Relaxed surfaces of CuTaTi5O13 (Cm)

Miller indices refer to the conventional cell with roughly a = 15.2 Å, b = 3.8 Å, c = 9.2 Å, beta = 99.5°. A slab's termination, or an adsorbate's site, needn't be the most stable one. Unless it was free, the lattice is the bulk crystal's, which may come from another functional.

A (100) slab (2 Cu, 26 O, 2 Ta and 10 Ti atoms), relaxed in r2SCAN with the first 13 atoms held:
40
Lattice="3.7337 0 0 0 9.4647 0 0 0 28.6994" pbc="T T F"
O 1.867 3.685 11.911
Ta 1.867 8.414 12.016
O 1.867 0.84 12.547
Cu 1.867 3.212 13.706
O 1.867 7.93 13.782
O 1.867 5.598 14.917
O 1.867 2.711 15.493
Ti 1.867 7.422 15.564
O 0 7.329 16.081
O 1.867 9.305 16.128
Ti 1.867 4.453 16.248
O 0 4.554 16.804
Ti 1.867 1.386 16.878
O 0 4.315 7.495
O 0 1.236 8.058
Ti 0 5.879 8.423
O 0 7.831 8.401
Ti 0 2.9 8.718
O 1.867 5.922 8.785
O 1.867 3.078 9.301
Ti 0 9.327 9.318
O 1.867 0.052 9.969
O 0 4.846 10.061
O 0 1.89 10.591
Ti 1.867 5.018 10.605
Ti 1.867 1.961 11.14
O 0 8.503 11.382
O 1.867 6.522 11.467
O 1.867 6.301 17.396
O 0 1.644 17.457
Ti 0 6.55 17.881
O 1.867 3.444 18.162
O 0 8.185 18.494
Ti 0 3.57 18.747
O 1.867 0.603 18.94
O 0 5.356 19.436
Ta 0 0.435 19.554
O 0 2.339 20.057
Cu 0 6.989 20.487
O 0 8.847 21.024

A (101) slab (3 Cu, 39 O, 3 Ta and 15 Ti atoms), relaxed in r2SCAN with the first 23 atoms held:
60
Lattice="3.7337 0 0 0 19.4967 0 0 0 26.0411" pbc="T T F"
O 1.867 18.126 11.075
O 0 14.203 11.341
O 1.867 8.666 11.452
Ta 0 18.493 11.522
O 1.867 12.199 11.919
O 0 6.488 12.054
Ti 1.867 6.993 12.272
O 0 16.785 12.524
Ti 0 4.287 12.781
O 0 0.038 13.027
O 1.867 4.873 13.028
Cu 1.867 9.737 12.968
O 1.867 14.594 13.001
Ti 0 15.14 13.131
O 0 2.719 13.483
Ti 1.867 12.482 13.651
O 0 12.972 13.932
O 1.867 7.324 14.04
O 1.867 10.784 14.5
Ti 0 1.076 14.562
O 0 5.335 14.7
O 1.867 1.413 14.966
O 0 15.373 15.077
O 0 11.719 7.31
O 0 1.34 7.57
Cu 0 3.108 7.888
Ta 1.867 11.559 7.986
O 1.867 18.534 8.152
O 0 4.855 8.326
Ti 0 19.361 8.403
O 1.867 9.906 8.697
O 0 7.873 9.3
O 1.867 12.672 9.36
Ti 1.867 17.019 9.442
O 1.867 15.282 9.649
O 0 17.329 9.555
Ti 1.867 8.2 9.659
Ti 0 5.575 9.877
O 1.867 6.305 10.141
O 0 0.361 10.159
O 0 4.111 10.958
Ti 1.867 13.859 11.002
Ta 1.867 5.679 15.188
O 0 19.155 15.747
O 1.867 13.174 15.763
Ti 0 13.852 16.099
O 1.867 4.141 16.337
Ti 1.867 11.236 16.317
O 0 2.131 16.566
Ti 1.867 2.335 16.575
O 1.867 6.834 16.65
O 0 11.659 16.614
O 1.867 9.641 17.235
Ti 0 0.02 17.52
O 0 14.495 17.691
O 1.867 0.801 17.797
Ti 1.867 8.054 18.009
Cu 0 16.251 18.04
O 0 18.017 18.314
O 0 7.908 18.551
